Relaxed structures: P-3m1 MgCl2(0001) on R-3m AgScO2(01-12)

7 cells of MgCl2(0001) on 4 of AgScO2(01-12), with [1-100] along [2-1-10]; the film is strained by +2.2% and +2.1% in the plane and −1.3% along its normal. The learned potential PET-MAD placed the film on the substrate, for up to three pairs of terminations. DFT then relaxed up to 6 Å on each side of the interface, with the rest of the substrate held and the rest of the film rigid, and the same atoms of each slab alone.

The interface (28 Ag, 56 Cl, 28 Mg, 56 O and 28 Sc atoms), relaxed in r2SCAN+rVV10:
196
Lattice="-6.3988 0 0 -3.1994 -12.9208 0 0 0 53.76" pbc="T T F"
O -6.4 -9.298 7.251
O -3.2 -9.298 7.251
O -6.4 -2.837 7.251
O -3.201 -2.837 7.251
Ag -6.4 -11.272 7.83
Ag -3.2 -11.272 7.83
Sc -7.997 -8.239 7.841
Sc -4.798 -8.239 7.841
Ag -6.4 -4.811 7.83
Ag -3.2 -4.811 7.83
Sc -4.798 -1.779 7.841
Sc -1.598 -1.779 7.841
O -6.399 -6.842 8.276
O -3.199 -6.842 8.276
O -6.399 -0.381 8.276
O -3.199 -0.381 8.276
O -7.998 -8.452 9.854
O -4.799 -8.452 9.854
O -4.799 -1.992 9.854
O -1.599 -1.992 9.854
Ag -7.997 -10.435 10.436
Ag -4.798 -10.435 10.436
Sc -6.399 -7.164 10.36
Sc -3.2 -7.164 10.36
Ag -4.798 -3.974 10.436
Ag -1.599 -3.974 10.436
Sc -6.399 -0.703 10.36
Sc -3.2 -0.703 10.36
O -7.997 -12.421 10.971
O -4.798 -12.421 10.971
O -4.798 -5.961 10.971
O -1.599 -5.961 10.971
O -6.399 -7.649 12.431
O -3.199 -7.649 12.431
O -6.399 -1.188 12.431
O -3.199 -1.188 12.431
Sc -7.998 -12.86 13.021
Sc -4.799 -12.86 13.021
Ag -6.399 -9.629 13.021
Ag -3.199 -9.629 13.021
Sc -4.799 -6.399 13.021
Sc -1.6 -6.399 13.021
Ag -6.399 -3.169 13.021
Ag -3.199 -3.169 13.021
O -6.399 -11.61 13.612
O -3.199 -11.61 13.612
O -6.399 -5.149 13.612
O -3.199 -5.149 13.612
O -7.998 -6.857 15.085
O -4.799 -6.857 15.085
O -4.799 -0.396 15.085
O -1.6 -0.396 15.085
Sc -6.399 -12.067 15.676
Sc -3.199 -12.067 15.676
Ag -7.999 -8.837 15.676
Ag -4.799 -8.837 15.676
Sc -6.399 -5.607 15.676
Sc -3.199 -5.607 15.676
Ag -4.799 -2.377 15.676
Ag -1.6 -2.377 15.676
O -7.998 -10.818 16.267
O -4.799 -10.818 16.267
O -4.799 -4.357 16.267
O -1.6 -4.357 16.267
O -6.399 -12.525 17.741
O -3.199 -12.525 17.741
O -6.399 -6.064 17.741
O -3.199 -6.064 17.741
Sc -7.998 -11.275 18.331
Sc -4.799 -11.275 18.331
Ag -6.399 -8.045 18.331
Ag -3.199 -8.045 18.331
Sc -4.799 -4.815 18.331
Sc -1.6 -4.815 18.331
Ag -6.399 -1.584 18.331
Ag -3.199 -1.584 18.331
O -6.399 -10.025 18.922
O -3.199 -10.025 18.922
O -6.399 -3.565 18.922
O -3.199 -3.565 18.922
O -7.998 -11.731 20.383
O -4.8 -11.725 20.382
O -4.799 -5.266 20.383
O -1.6 -5.268 20.383
Ag -8 -7.254 20.928
Ag -4.799 -7.25 20.922
Ag -4.8 -0.797 20.931
Ag -1.6 -0.789 20.922
Sc -6.402 -10.518 20.991
Sc -3.197 -10.52 20.991
Sc -6.399 -4.058 20.992
Sc -3.2 -4.058 20.992
O -8 -9.236 21.503
O -4.798 -9.233 21.491
O -4.8 -2.78 21.506
O -1.6 -2.768 21.495
O -6.396 -10.843 23.075
O -3.204 -10.845 23.075
O -6.413 -4.384 23.076
O -3.187 -4.384 23.078
Ag -6.403 -12.866 23.475
Ag -3.199 -12.87 23.482
Sc -8 -9.461 23.528
Sc -4.799 -9.451 23.499
Ag -6.398 -6.408 23.477
Ag -3.204 -6.409 23.48
Sc -4.8 -3.018 23.526
Sc -1.601 -2.975 23.509
O -6.402 -8.373 24.054
O -3.199 -8.373 24.067
O -6.385 -1.914 24.066
O -3.215 -1.909 24.055
Cl -4.824 -11.577 26.547
Cl -4.817 -4.214 26.528
Cl -8.014 -9.808 26.574
Cl -1.628 -6.052 26.579
Cl -1.628 -2.43 26.646
Cl -4.83 -0.505 26.603
Cl -4.837 -7.901 26.664
Mg -9.094 -11.623 27.944
Mg -2.703 -7.909 27.892
Mg -5.908 -6.075 27.937
Mg -5.886 -2.368 27.907
Mg -2.712 -0.529 27.898
Mg -5.883 -9.755 27.96
Mg -2.687 -4.233 27.972
Cl -6.942 -11.605 29.275
Cl -3.739 -9.773 29.273
Cl -7.004 -7.923 29.272
Cl -3.766 -6.049 29.275
Cl -6.925 -4.234 29.28
Cl -3.781 -2.379 29.269
Cl -0.59 -0.529 29.256
Cl -4.833 -11.612 32.344
Cl -8.032 -9.766 32.344
Cl -4.833 -7.92 32.344
Cl -1.633 -6.075 32.344
Cl -4.833 -4.229 32.344
Cl -1.633 -2.383 32.344
Cl -4.833 -0.537 32.344
Mg -9.098 -11.612 33.681
Mg -5.899 -9.767 33.681
Mg -2.7 -7.921 33.681
Mg -5.899 -6.075 33.681
Mg -2.7 -4.229 33.681
Mg -5.899 -2.383 33.681
Mg -2.7 -0.537 33.681
Cl -6.966 -11.613 35.017
Cl -3.767 -9.767 35.017
Cl -6.966 -7.921 35.017
Cl -3.767 -6.075 35.017
Cl -6.966 -4.229 35.017
Cl -3.767 -2.384 35.017
Cl -0.567 -0.538 35.017
Cl -4.833 -11.612 38.115
Cl -8.032 -9.766 38.115
Cl -4.833 -7.92 38.115
Cl -1.633 -6.075 38.115
Cl -4.833 -4.229 38.115
Cl -1.633 -2.383 38.115
Cl -4.833 -0.537 38.115
Mg -9.098 -11.612 39.452
Mg -5.899 -9.767 39.452
Mg -2.7 -7.921 39.452
Mg -5.899 -6.075 39.452
Mg -2.7 -4.229 39.452
Mg -5.899 -2.383 39.452
Mg -2.7 -0.537 39.452
Cl -6.966 -11.613 40.788
Cl -3.767 -9.767 40.788
Cl -6.966 -7.921 40.788
Cl -3.767 -6.075 40.788
Cl -6.966 -4.229 40.788
Cl -3.767 -2.384 40.788
Cl -0.567 -0.538 40.788
Cl -4.839 -11.614 43.872
Cl -8.039 -9.768 43.872
Cl -4.839 -7.922 43.872
Cl -1.64 -6.076 43.872
Cl -4.839 -4.23 43.872
Cl -1.64 -2.384 43.872
Cl -4.839 -0.539 43.872
Mg -9.107 -11.614 45.208
Mg -5.907 -9.768 45.208
Mg -2.708 -7.923 45.208
Mg -5.907 -6.077 45.208
Mg -2.708 -4.231 45.208
Mg -5.907 -2.385 45.208
Mg -2.708 -0.539 45.208
Cl -6.971 -11.614 46.556
Cl -3.772 -9.768 46.556
Cl -6.971 -7.922 46.556
Cl -3.772 -6.076 46.556
Cl -6.971 -4.23 46.556
Cl -3.772 -2.384 46.556
Cl -0.572 -0.538 46.556

The strained slab of P-3m1 MgCl2(0001) alone (56 Cl and 28 Mg atoms), relaxed in r2SCAN+rVV10:
84
Lattice="-6.3988 0 0 -3.1994 -12.9208 0 0 0 33.6" pbc="T T F"
Cl -4.842 -11.62 6.818
Cl -8.042 -9.773 6.816
Cl -4.844 -7.929 6.814
Cl -1.644 -6.08 6.816
Cl -4.844 -4.238 6.813
Cl -1.642 -2.392 6.816
Cl -4.841 -0.547 6.817
Mg -9.108 -11.619 8.163
Mg -5.911 -9.772 8.162
Mg -2.712 -7.926 8.162
Mg -5.909 -6.08 8.163
Mg -2.711 -4.236 8.161
Mg -5.908 -2.39 8.164
Mg -2.709 -0.544 8.164
Cl -6.974 -11.621 9.497
Cl -3.777 -9.774 9.498
Cl -6.977 -7.928 9.497
Cl -3.777 -6.083 9.499
Cl -6.977 -4.237 9.499
Cl -3.775 -2.391 9.5
Cl -0.575 -0.547 9.499
Cl -4.842 -11.624 12.575
Cl -8.041 -9.778 12.575
Cl -4.842 -7.933 12.575
Cl -1.643 -6.087 12.575
Cl -4.842 -4.241 12.575
Cl -1.643 -2.395 12.575
Cl -4.842 -0.549 12.575
Mg -9.108 -11.624 13.912
Mg -5.909 -9.779 13.912
Mg -2.709 -7.933 13.912
Mg -5.909 -6.087 13.912
Mg -2.709 -4.241 13.912
Mg -5.909 -2.395 13.912
Mg -2.709 -0.549 13.912
Cl -6.975 -11.625 15.248
Cl -3.776 -9.779 15.248
Cl -6.975 -7.933 15.248
Cl -3.776 -6.087 15.248
Cl -6.975 -4.241 15.248
Cl -3.776 -2.396 15.248
Cl -0.577 -0.55 15.248
Cl -4.842 -11.624 18.346
Cl -8.041 -9.778 18.346
Cl -4.842 -7.933 18.346
Cl -1.643 -6.087 18.346
Cl -4.842 -4.241 18.346
Cl -1.643 -2.395 18.346
Cl -4.842 -0.549 18.346
Mg -9.108 -11.624 19.683
Mg -5.909 -9.779 19.683
Mg -2.709 -7.933 19.683
Mg -5.909 -6.087 19.683
Mg -2.709 -4.241 19.683
Mg -5.909 -2.395 19.683
Mg -2.709 -0.549 19.683
Cl -6.975 -11.625 21.019
Cl -3.776 -9.779 21.019
Cl -6.975 -7.933 21.019
Cl -3.776 -6.087 21.019
Cl -6.975 -4.241 21.019
Cl -3.776 -2.396 21.019
Cl -0.577 -0.55 21.019
Cl -4.849 -11.626 24.104
Cl -8.048 -9.78 24.104
Cl -4.849 -7.934 24.104
Cl -1.649 -6.088 24.104
Cl -4.848 -4.242 24.104
Cl -1.649 -2.397 24.104
Cl -4.848 -0.551 24.104
Mg -9.116 -11.627 25.439
Mg -5.917 -9.781 25.439
Mg -2.717 -7.935 25.439
Mg -5.917 -6.089 25.439
Mg -2.717 -4.243 25.439
Mg -5.917 -2.397 25.439
Mg -2.717 -0.551 25.439
Cl -6.981 -11.626 26.787
Cl -3.781 -9.78 26.787
Cl -6.981 -7.934 26.787
Cl -3.781 -6.088 26.787
Cl -6.981 -4.242 26.787
Cl -3.781 -2.396 26.787
Cl -0.582 -0.55 26.787
